Relaxed structures: amorphous As40Se43Te17

A learned potential made each cell by melting and quenching, and DFT then relaxed it at 0 K.

A cell of the glass, with its volume free (As40Se43Te17), relaxed in r2SCAN+rVV10:
100
Lattice="14.4559 0 0 0 14.4559 0 0 0 14.4559" pbc="T T T"
As 13.714 8.179 0.1
Te 2.942 7.597 0.385
As 4.938 10.694 0.406
As 0.756 2.688 0.722
Se 7.505 8.543 0.754
Se 6.707 5.381 1.047
As 1.173 9.488 1.034
As 7.327 10.89 1.205
Te 12.64 14.117 1.273
As 9.853 8.116 1.378
Te 11.003 4.335 1.548
As 3.42 4.354 1.694
As 8.238 1.774 1.765
As 0.618 13.363 1.757
Se 6.877 14.22 1.81
As 14.34 5.609 2.269
Se 13.153 7.708 2.391
Se 4.05 2.19 2.566
Se 13.802 11.531 2.678
Te 4.109 11.653 2.742
Se 9.478 6.186 2.768
As 5.28 5.496 3
Se 10.257 9.891 2.985
Se 9.98 0.836 3.199
As 12.563 4.605 3.663
Se 13.461 2.394 3.82
As 5.877 3.202 3.799
Te 1.671 5.901 4.202
Te 3.183 9.562 4.212
Te 1.441 14.151 4.292
As 9.158 8.799 4.829
As 14.283 12.231 5.029
Se 8.692 3.812 5.072
Se 6.992 0.451 5.341
Se 7.821 10.765 5.328
As 9.236 1.479 5.397
Se 5.117 8.289 5.356
Se 12.538 13.844 5.377
Te 10.357 12.53 5.453
As 0.531 2.758 5.682
Se 4.977 3.58 5.992
Te 10.706 4.756 6.341
Te 14.42 5.317 6.277
Se 10.947 8.838 6.463
Se 3.903 0.165 6.82
As 6.013 10.006 6.798
As 5.855 1.586 7.131
As 7.373 6.477 7.101
Te 2.576 11.397 7.138
Te 13.648 1.567 7.634
Se 1.291 9.211 7.564
As 10.527 10.944 7.609
As 7.545 8.687 8.241
Se 12.812 11.222 8.349
Se 5.511 5.781 8.465
Se 2.648 3.169 8.66
Te 9.325 5.588 8.663
Se 9.738 0.22 8.825
As 2.495 0.717 8.756
Te 6.983 12.784 8.949
As 2.95 8.301 8.989
As 9.117 2.636 9.214
As 0.292 3.304 9.293
Se 1.611 12.318 9.329
As 1.576 6.298 9.518
As 12.259 6.462 9.702
As 5.95 7.695 9.895
As 12.184 13 9.934
Se 11.093 8.489 10.277
Te 5.329 11.12 10.336
Se 4.089 0.401 10.582
Se 7.253 2.262 10.738
Se 14.277 7.406 10.742
As 8.712 13.659 10.727
Se 10.94 2.895 10.833
Se 0.322 1.635 11.026
Se 10.358 11.858 11.006
As 3.291 12.631 11.121
Se 3.199 5.666 11.183
Se 7.716 6.531 11.157
Se 2.523 9.312 11.214
As 11.897 4.957 11.665
Se 13.742 12.946 11.808
As 9.44 8.085 11.955
As 2.252 2.554 12.166
As 3.923 7.711 12.347
As 13.999 10.654 12.34
As 7.838 3.166 12.896
Se 10.495 6.252 13.12
Se 1.217 4.351 13.497
Se 8.185 11.884 13.643
Se 5.702 2.379 13.703
Se 1.363 11.266 13.894
As 6.856 13.883 13.895
Se 2.054 0.977 13.986
Se 9.279 1.473 14.026
Se 4.604 12.922 14.017
As 4.899 4.651 14.094
Te 12.068 10.168 14.079
Te 12.75 2.12 14.37

A cell of the glass, with its volume free (As40Se43Te17), relaxed in r2SCAN+rVV10:
100
Lattice="14.4324 0 0 0 14.4324 0 0 0 14.4324" pbc="T T T"
Se 2.678 0.406 0.006
Te 9.721 4.777 0.191
As 6.076 4.869 0.275
As 4.436 8.273 0.703
Te 8.031 1.503 0.969
As 4.191 2.037 1.038
Se 11.568 11.615 0.956
As 0.854 1.574 1.071
Se 11.967 8.005 1.103
Se 2.063 8.655 1.092
Se 7.05 12.036 1.112
As 10.194 9.637 1.23
Se 4.564 6.07 1.733
As 8.861 13.576 1.702
Se 2.288 3.314 1.854
Se 2.23 11.983 1.86
As 11.74 2.729 2.221
Se 5.052 9.58 2.625
As 14.015 13.643 2.691
Te 9.205 5.739 2.766
Se 13.648 4.063 2.864
As 2.664 9.942 3.094
As 3.25 13.617 3.374
As 11.914 7.399 3.465
Te 11.842 0.451 3.576
Te 5.906 3.164 3.713
Te 6.568 0.479 3.918
Te 10.144 9.335 3.867
Te 14.344 8.639 3.975
Te 10.065 3.466 4.109
Se 1.379 6.492 4.072
Te 13.031 11.612 4.108
As 1.129 0.327 4.295
Se 3.65 12.069 5.136
As 13.579 3.288 5.204
Te 6.269 12.193 5.481
Se 1.529 3.353 5.662
Te 9.479 12.851 5.664
As 0.599 11.527 5.824
Se 4.099 8.861 6.048
As 6.419 9.5 5.974
As 4.801 3.479 6.086
As 1.219 5.689 6.346
As 8.876 0.881 6.397
Se 13.236 5.354 6.446
Se 0.538 13.888 6.421
Se 4.518 1.141 6.607
Se 7.101 3.996 6.74
Se 12.22 9.149 6.764
As 11.352 1.024 7.316
As 11.481 12.935 7.462
Se 9.348 7.385 7.633
Se 1.071 8.481 7.712
As 13.979 10.428 7.849
Se 6.981 10.202 8.212
As 3.307 9.183 8.326
Se 7.743 0.191 8.395
As 2.873 1.451 8.387
Se 2.615 11.51 8.551
As 10.888 8.867 8.766
Se 5.891 6.823 8.929
As 7.149 4.767 9.007
As 4.703 12.69 9.132
Se 3.489 3.673 9.251
As 7.798 8.217 9.332
Se 10.179 12.427 9.413
Se 11.092 1.487 9.633
As 8.679 1.901 9.739
Te 11.225 5.164 9.771
Te 13.986 13.316 9.754
Se 12.395 7.363 10.041
Se 5.609 3.39 10.231
Se 3.718 0.11 10.281
Se 0.003 3.434 10.266
Te 2.357 6.419 10.887
As 5.186 10.937 10.931
As 0.581 9.714 11.123
As 11.84 12.619 11.161
Se 9.18 5.522 11.362
As 1.263 12.128 11.41
Se 11.809 10.219 11.621
Se 7.325 11.786 11.644
Se 8.062 0.783 11.789
As 12.69 3.879 11.847
Se 2.637 8.725 11.947
As 1.603 2.976 12.025
Se 6.193 6.282 12.737
As 1.564 5.27 13.106
Se 13.629 5.709 13.129
As 10.055 6.944 13.197
As 13.665 9.995 13.195
As 9.571 1.908 13.27
Se 14.226 2.006 13.314
Te 4.093 11.56 13.253
Se 14.291 12.309 13.42
Se 4.705 3.283 13.454
As 6.297 13.019 13.485
Te 7.693 8.13 13.645
Se 11.393 0.385 13.739
As 9.99 12.884 14.043

A cell of the glass, with its volume free (As40Se43Te17), relaxed in r2SCAN+rVV10:
100
Lattice="14.4854 0 0 0 14.4854 0 0 0 14.4854" pbc="T T T"
As 3.966 1.639 0.178
As 8.255 11.196 0.284
Se 13.734 12.657 0.486
Se 8.044 8.83 0.614
Se 10.24 13.922 0.578
Se 2.376 3.339 0.759
Se 11.171 4.415 0.901
Te 7.812 4.49 0.927
As 12.555 7.152 0.854
As 4.526 10.051 1.042
As 13.413 3.597 1.146
As 10.31 1.863 1.173
As 13.465 9.451 1.247
Se 6.157 11.841 1.28
Se 12.676 1.549 2.075
Te 11.421 10.367 2.597
As 12.529 12.791 2.592
Se 9.768 6.852 2.707
Se 1.741 5.801 2.851
Se 7.629 0.003 2.961
Te 5.556 6.704 3.006
Se 0.521 8.892 3.046
As 5.939 1.747 3.068
As 3.089 3.801 3.088
As 7.657 3.554 3.401
As 9.297 1.677 3.453
Se 3.405 14.033 3.501
Te 3.97 11.495 3.945
Se 1.452 2.262 4.021
As 11.612 6.097 4.1
Se 14.47 12.388 4.065
Se 8.078 9.843 4.235
As 4.061 8.382 4.434
As 8.73 7.59 4.778
As 13.864 10.185 4.774
As 2.17 6.744 5.023
Se 10.546 4.184 5.155
Se 5.667 1.955 5.43
As 12.602 2.973 5.487
As 5.861 5.798 5.469
Se 10.36 13.296 5.46
As 4.007 0.112 5.717
Se 3.567 4.953 5.845
Se 10.985 7.744 5.773
As 12.567 14.135 6.073
As 2.443 2.016 6.225
As 10.637 11.066 6.281
Se 6.991 12.47 6.298
Se 5.377 7.976 6.399
Se 1.179 9.804 6.423
Te 2.797 11.773 6.445
Se 13.992 4.671 6.56
As 8.233 10.429 6.585
Se 11.561 1.632 7.159
Se 0.569 1.04 7.381
Se 13.216 12.653 7.906
Te 13.67 7.893 8.094
Se 8.17 0.809 8.324
As 12.657 5.434 8.408
As 5.77 12.681 8.391
Te 6.346 4.111 8.607
As 11.12 11.693 8.62
Te 2.557 6.537 8.766
Se 5.727 10.352 8.998
As 7.719 6.39 9.06
Te 11.321 9.053 9.15
Te 1.876 14.067 9.112
Te 3.982 1.369 9.216
As 8.006 13.142 9.386
As 9.851 3.534 9.548
As 7.723 2.376 10.097
Se 14.066 4.577 10.184
Se 1.943 10.155 10.152
Se 6.189 7.557 10.479
As 4.384 5.868 10.638
As 1.394 7.849 10.713
As 4.212 10.341 10.926
Te 9.333 5.655 11.014
Se 4.047 12.747 10.992
Se 11.17 2.268 11.101
Te 2.984 3.067 11.149
Se 9.548 10.124 11.474
Se 11.891 13.081 11.818
As 12.396 4.182 11.923
Te 7.772 13.788 11.927
As 12.857 7.736 12.034
Se 13.426 10.086 12.108
Se 3.133 7.145 12.323
As 7.553 11.184 12.36
Se 4.936 2.837 12.751
As 11.375 11.017 12.955
Te 14.168 2.778 13.187
As 4.09 12.981 13.437
Se 2.364 0.175 13.642
Se 10.989 7.854 13.648
Se 14.314 6.715 13.717
Te 5.838 8.382 13.897
As 12.328 14.293 13.862
Se 2.846 11.018 14.031
Te 8.069 2.194 14.057

A cell of the glass, with its volume free (As40Se43Te17), relaxed in r2SCAN+rVV10:
100
Lattice="14.538 0 0 0 14.538 0 0 0 14.538" pbc="T T T"
Se 6.432 4.958 0.015
Se 0.942 8.817 0.234
Se 12.009 9.17 0.175
As 8.429 3.667 0.533
As 7.12 1.488 0.586
Se 8.869 14.278 0.599
Te 3.09 10.713 0.713
Se 8.597 10.599 0.825
Te 12.079 2.816 1.155
Se 5.494 11.783 1.443
Te 3.5 0.547 1.555
Se 3.687 7.099 1.628
As 8.811 8.402 1.788
Te 12.864 0.352 2.084
As 0.976 3.468 2.195
As 11.126 8.936 2.438
Se 0.245 5.765 2.506
Se 3.381 3.692 2.595
As 3.879 9.231 2.748
Se 8.49 4.275 2.888
As 1.428 13.103 2.936
Se 11.458 6.637 3.05
As 4.918 13.396 3.061
As 14.253 9.551 3.293
As 9.93 2.496 3.587
As 3.161 5.894 3.618
Se 13.946 11.903 3.808
Te 5.786 1.977 4.223
Te 8.031 8.796 4.231
Se 1.303 0.66 4.258
As 8.159 11.41 4.28
Se 3.186 12.192 4.295
Se 5.495 6.034 4.429
Te 1.918 8.921 4.558
As 0.001 5.613 4.899
Te 8.183 1.011 5.056
Se 13.502 3.406 5.236
As 12.353 6.854 5.268
Se 13.073 9.123 5.392
Se 6.133 11.164 5.525
Te 10.999 3.535 5.757
As 5.795 4.141 5.8
Se 12.578 14.242 5.884
Se 9.796 12.015 6.056
As 0.334 0.375 6.428
Se 3.596 3.867 6.816
Se 8.743 6.528 7.174
As 13.035 12.278 7.2
Se 0.888 12.673 7.202
As 6.57 12.82 7.204
Se 3.397 0.295 7.92
Se 0.418 6.488 7.952
As 2.51 7.706 7.984
As 4.826 2.212 8.091
As 8.592 11.706 8.113
As 7.144 5.216 8.359
Te 11.821 8.725 8.704
Se 5.065 11.686 8.694
As 10.941 0.256 8.79
Te 8.18 2.926 9.045
Te 0.738 3.139 9.048
As 10.204 6.745 9.112
Se 1.978 9.633 9.278
Se 12.518 13.141 9.45
Se 8.764 13.808 9.353
As 3.572 6.212 9.682
As 10.575 3.618 9.921
As 13.962 7.553 9.859
Se 5.336 7.842 9.88
As 4.528 13.719 9.852
As 1.237 0.69 10.075
Se 4.6 2.792 10.392
Se 8.741 8.157 10.392
Se 13.135 5.448 10.691
As 7.119 6.432 10.689
Se 10.996 1.439 10.899
Se 2.624 12.75 10.898
As 2.273 2.681 11.094
Se 2.204 6.675 11.582
As 2.429 9.063 11.647
Te 6.225 10.403 11.724
Se 14.189 0.636 11.994
Se 9.964 4.535 12.062
Se 14.39 11.53 12.213
As 11.571 6.385 12.286
Te 10.4 11.737 12.272
As 0.125 9.136 12.613
Se 6.369 12.786 12.613
As 8.504 14.018 12.722
Se 6.931 1.527 12.769
As 7.553 6.744 13.431
Te 3.268 13.965 13.378
As 13.497 3.56 13.565
As 9.861 9.584 13.599
Te 5.701 8.514 13.784
As 0.81 0.014 14.002
Se 1.238 3.647 14.338
Se 12.691 5.764 14.305
Te 11.889 13.478 14.327
As 14.253 12.275 14.441

A cell of the glass, with its volume free (As40Se43Te17), relaxed in r2SCAN+rVV10:
100
Lattice="14.4111 0 0 0 14.4111 0 0 0 14.4111" pbc="T T T"
Se 1.27 13.17 0.033
As 14.017 2.947 0.206
As 13.234 13.206 0.189
As 1.783 4.272 0.518
Se 8.161 4.062 0.64
As 6.284 9.549 0.606
Se 4.568 5.985 0.731
Se 7.34 14.353 0.706
Se 0.365 9.799 0.821
As 12.699 10.887 1.165
As 2.836 7.58 1.304
As 9.587 0.339 1.567
Se 12.307 3.869 1.655
Se 0.964 6.1 1.823
Te 2.471 0.979 1.986
Se 12.857 0.205 2.064
Te 9.055 7.333 2.133
As 5.538 2.974 2.508
Se 6.763 10.926 2.498
Se 2.735 11.514 2.621
Se 9.81 12.609 2.654
As 8.639 4.652 2.918
Se 8.636 1.708 3.504
Se 3.34 2.95 3.465
Se 13.122 11.208 3.499
Te 3.977 7.878 3.647
As 13.573 3.812 3.701
As 6.364 0.94 3.751
As 11.869 13.214 3.809
Se 6.417 4.735 3.89
As 2.989 13.601 3.879
As 7.281 9.239 4.162
As 3.668 10.334 4.514
Se 12.114 5.559 4.572
Te 9.866 9.529 4.759
Se 0.771 13.514 4.871
Se 12.741 1.963 5.047
Te 14.342 8.248 5.245
As 0.657 1.421 5.532
Se 6.776 11.18 5.745
Se 1.499 4.751 5.757
Se 6.13 1.697 6.027
Te 1.647 10.11 6.263
As 3.776 4.94 6.441
As 9.117 11.459 6.392
Te 9.532 0.469 6.69
Te 3.765 1.076 6.772
Se 3.765 7.362 6.834
Se 9.533 3.005 6.932
Te 12.541 5.353 7.078
As 0.513 6.491 7.125
Se 12.414 12.52 7.148
Se 7.201 7.548 7.236
Te 3.853 12.828 7.657
As 0.344 12.665 7.823
As 6.398 9.776 8
Te 0.591 0.983 8.145
As 9.423 8.029 8.082
As 11.677 0.214 8.215
Se 7.903 3.568 8.628
As 8.728 10.379 8.631
Se 3.47 4.601 8.832
Se 12.63 8.565 8.937
As 4.387 6.813 9.135
Te 6.097 12.674 9.232
As 7.936 1.512 9.827
Se 11.606 2.795 9.833
As 5.477 1.536 9.989
As 12.501 10.754 10
Se 0.364 11.512 10.04
Se 2.529 7.96 10.257
Se 10.681 13.69 10.264
Se 9.173 7.877 10.518
Te 12.959 6.675 10.611
As 3.79 10.03 10.61
As 13.808 2.879 10.74
Se 6.019 9.016 10.825
Se 2.807 14.214 11.124
As 10.367 5.935 11.164
Te 13.935 0.277 11.41
As 4.379 3.205 11.533
As 11.093 1.125 11.775
Se 5.797 5.109 11.756
As 5.137 0.015 11.907
As 6.982 10.977 11.944
Se 8.683 2.072 12.102
Te 1.778 5.373 12.533
Te 12.015 10.106 12.476
Se 12.785 3.841 12.743
As 4.135 6.583 12.826
As 8.153 14.071 12.899
As 1.603 0.709 12.97
Se 3.287 10.261 12.955
Te 13.987 8.294 13.169
Se 10.361 13.486 13.448
Se 4.933 1.897 13.484
Se 10.52 6.586 13.493
Se 8.29 9.928 13.719
As 5.242 11.439 13.72
As 8.233 6.384 14.225

A cell of the glass, with its volume free (As40Se43Te17), relaxed in r2SCAN+rVV10:
100
Lattice="14.5286 0 0 0 14.5286 0 0 0 14.5286" pbc="T T T"
As 4.597 3.876 0.142
Te 10.861 4.071 0.224
As 0.19 5.423 0.175
Te 8.967 7.42 0.222
Se 1.971 12.525 0.246
As 5.824 9.249 0.252
Se 7.093 12.318 0.268
As 7.364 0.217 0.413
Se 7.015 3.973 0.575
Te 12.328 6.458 0.692
Te 9.861 0.258 1.263
Se 1.519 8.866 1.257
Te 14.493 1.737 1.503
As 0.242 11.698 1.691
Se 4.462 10.421 1.844
As 4.058 0.72 1.982
As 7.065 7.932 1.958
As 9.889 10.861 2.068
Te 13.284 13.906 2.142
Se 1.025 5.46 2.426
Se 6.461 0.869 2.522
As 6.344 11.773 2.492
Se 3.377 2.821 2.954
As 0.316 7.705 3.007
As 7.893 9.891 3.225
Se 11.622 9.823 3.419
Te 9.489 13.112 3.409
Se 3.81 6.796 3.632
Se 1.349 11.32 3.794
Se 12.287 4.088 3.908
As 9.998 3.255 4.138
As 10.209 7.024 4.332
As 2.089 13.543 4.419
Te 11.983 0.428 4.86
As 12.53 6.218 4.905
As 1.857 7.261 5.012
Se 8.87 5.137 5.073
As 12.6 11.397 5.11
As 3.422 1.972 5.224
Se 5.43 7.176 5.271
As 4.813 9.511 5.314
Se 4.262 13.044 5.361
Te 14.291 1.708 5.754
Se 5.711 2.606 5.803
Se 2.558 9.236 6.186
Se 9.769 8.223 6.34
Te 10.051 1.797 6.359
Te 2.378 4.063 6.422
Se 13.541 9.682 6.421
As 0.593 13.854 6.484
Te 7.871 11.053 6.878
Se 10.965 12.022 6.868
As 4.881 4.306 7.312
Se 12.548 5.856 7.258
Se 5.625 9.965 7.522
As 7.062 13.589 7.604
As 3.476 12.582 7.653
As 10.223 6.296 7.828
Se 2.268 0.113 8.003
As 11.666 10.06 8.155
Se 8.061 3.715 8.57
Se 7.447 7.286 9.032
As 6.542 1.837 9.077
Se 8.894 14.038 9.147
Se 4.411 2.91 9.229
Se 5.319 13.113 9.165
As 13.343 11.358 9.503
Se 13.02 0.635 9.659
As 14.054 2.818 9.763
Se 11.08 7.38 9.821
Te 9.113 10.717 9.809
As 3.354 10.011 9.955
As 10.879 1.756 10.06
Te 3.193 7.381 10.141
As 7.095 5.166 10.215
Se 14.347 9.365 10.373
As 8.967 8.172 10.659
Se 12.046 3.727 10.85
Se 1.565 12.697 11.194
Se 6.578 1.481 11.438
Se 5.242 10.098 11.467
As 12.024 12.274 11.474
As 8.149 14.167 11.471
Se 13.978 6.055 11.572
Te 1.165 2.132 11.742
As 1.645 10.355 11.713
Se 8.878 5.011 11.845
As 5.254 7.693 11.778
Te 2.157 4.748 12.047
Se 10.17 0.759 12.187
Se 10.357 10.705 12.156
Se 4.715 4.198 12.284
As 13.114 7.83 12.848
As 0.364 13.388 13.197
Se 13.363 11.507 13.311
As 7.29 5.776 13.516
Te 12.984 2.568 13.832
As 0.914 7.661 13.772
Se 4.314 7.527 14.055
Se 4.146 1.522 14.257
